Relaxed structures: In0.125Al0.8125Ga0.0625As0.125P0.875/Al0.5625Ga0.4375As on GaP0.875Sb0.125(110)

Each layer is strained to the substrate's lattice, and an alloy is one quasirandom cell.

Bulk In0.125Al0.8125Ga0.0625As0.125P0.875, strained in its (110) plane (13 Al, 2 As, 1 Ga, 2 In and 14 P atoms), relaxed in r2SCAN+rVV10:
32
Lattice="7.805 0 0 0 11.038 0 0 0 7.8467" pbc="T T T"
P 1.959 9.73 0.871
Al 7.796 11.018 0.925
Al 3.911 0.018 0.963
P 1.968 4.171 0.975
P 5.836 4.152 0.964
Al 3.912 5.508 0.963
Al 7.794 5.501 0.967
P 5.845 9.644 0.973
As 0.005 1.449 2.842
P 3.896 1.365 2.936
Ga 2.009 2.818 2.931
Al 5.793 2.785 2.89
P 3.992 6.799 2.928
P 7.715 6.822 2.935
In 1.963 8.27 2.915
Al 5.839 8.253 2.924
Al 3.92 0.023 4.92
P 1.959 4.149 4.914
As 5.849 4.124 4.925
Al 0.027 5.533 4.918
Al 3.878 5.538 4.926
P 5.746 9.558 4.904
P 2.056 9.647 5.005
In 7.783 11.031 4.959
P 3.908 1.39 6.871
Al 1.973 2.789 6.884
Al 5.837 2.751 6.923
P 0.007 6.905 6.874
P 3.895 6.882 6.886
Al 5.833 8.248 6.878
Al 1.971 8.256 6.886
P 0.002 1.48 6.974

A superlattice of the two layers (44 Al, 36 As, 16 Ga, 4 In and 28 P atoms), relaxed in r2SCAN:
128
Lattice="7.805 0 0 0 11.038 0 0 0 31.9548" pbc="T T T"
P 5.841 4.118 0.94
P 1.964 9.728 0.86
Al 7.79 10.988 0.907
P 1.964 4.152 0.988
Al 3.918 5.469 0.973
Al 7.789 5.457 1.017
P 5.845 9.636 1.015
Al 3.92 11.029 1.007
As 0.008 1.431 2.815
Ga 2.012 2.797 2.93
Al 5.793 2.758 2.871
P 3.993 6.766 2.932
In 1.966 8.242 2.897
Al 5.837 8.219 2.936
P 3.896 1.348 2.958
P 7.715 6.799 2.958
P 1.959 4.125 4.916
As 5.851 4.096 4.913
Al 0.028 5.507 4.931
Al 3.878 5.51 4.93
P 5.745 9.535 4.907
Al 3.919 11.035 4.93
In 7.783 11.011 4.94
P 2.056 9.619 4.995
P 3.907 1.367 6.875
Al 5.838 2.726 6.917
Al 1.972 2.763 6.881
P 0.007 6.882 6.879
P 3.896 6.858 6.887
Al 1.971 8.234 6.883
Al 5.834 8.224 6.877
P 0.002 1.451 6.968
P 1.96 9.704 8.72
P 1.967 4.148 8.813
P 5.837 4.127 8.807
Al 3.912 5.484 8.81
Al 7.794 5.477 8.812
P 5.845 9.622 8.813
Al 3.912 11.03 8.808
Al 7.797 10.994 8.773
As 0.005 1.417 10.704
Al 5.795 2.758 10.734
P 3.896 1.341 10.777
Ga 2.009 2.793 10.763
P 3.992 6.774 10.778
P 7.714 6.798 10.776
In 1.962 8.249 10.773
Al 5.838 8.228 10.757
P 1.959 4.126 12.735
P 5.742 9.54 12.726
Al 3.919 -0.001 12.76
As 5.85 4.091 12.773
Al 0.026 5.499 12.75
Al 3.879 5.506 12.774
In 7.779 11.009 12.839
P 2.056 9.629 12.871
P 3.9 1.368 14.703
Al 1.974 2.758 14.685
P 0.007 6.895 14.678
P 3.896 6.861 14.724
Al 1.972 8.223 14.738
Al 5.833 8.211 14.674
Al 5.834 2.716 14.772
P 0.008 1.463 14.862
Al 0.003 0.045 16.725
Al 3.901 0.039 16.665
As 1.953 4.145 16.696
As 5.854 4.156 16.732
Al 0.004 5.582 16.657
Ga 3.901 5.57 16.703
As 1.95 9.648 16.718
As 5.856 9.645 16.665
As 3.9 1.378 18.716
Al 1.952 2.805 18.74
As 0 6.9 18.717
As 3.903 6.916 18.739
Al 5.856 8.328 18.727
As 0 1.381 18.761
Ga 5.85 2.805 18.76
Al 1.949 8.324 18.754
Ga 3.907 0.043 20.764
Al 7.804 0.048 20.789
As 1.949 4.146 20.774
As 5.858 4.15 20.786
Al 0.001 5.567 20.763
Ga 3.905 5.559 20.771
As 1.948 9.666 20.783
As 5.859 9.662 20.773
As 3.903 1.382 22.804
As 7.804 1.389 22.813
Ga 1.955 2.804 22.81
Ga 5.849 2.803 22.813
As 0.002 6.901 22.802
As 3.896 6.905 22.806
Al 1.949 8.325 22.809
Ga 5.848 8.315 22.809
Al 3.905 0.04 24.841
Al 7.803 0.042 24.836
As 1.95 4.144 24.849
As 5.857 4.148 24.844
Al 0.001 5.565 24.841
Ga 3.905 5.556 24.837
As 1.951 9.665 24.838
As 5.854 9.661 24.848
As 0 1.39 26.858
As 3.899 1.382 26.879
Al 1.953 2.807 26.891
Ga 5.847 2.804 26.878
As 0.001 6.901 26.881
As 3.901 6.906 26.87
Al 1.952 8.318 26.864
Al 5.853 8.316 26.887
Al 0 0.049 28.88
Ga 3.904 0.04 28.917
As 1.948 4.145 28.937
As 5.859 4.16 28.905
Al 0.003 5.577 28.927
Ga 3.902 5.566 28.908
As 1.946 9.659 28.892
As 5.859 9.656 28.934
As 7.798 1.386 30.9
Ga 5.851 2.814 30.933
Al 1.953 8.332 30.933
As 3.911 1.383 30.955
Ga 1.955 2.809 30.987
As 0.003 6.893 30.983
As 3.896 6.9 30.95
Ga 5.847 8.325 30.99
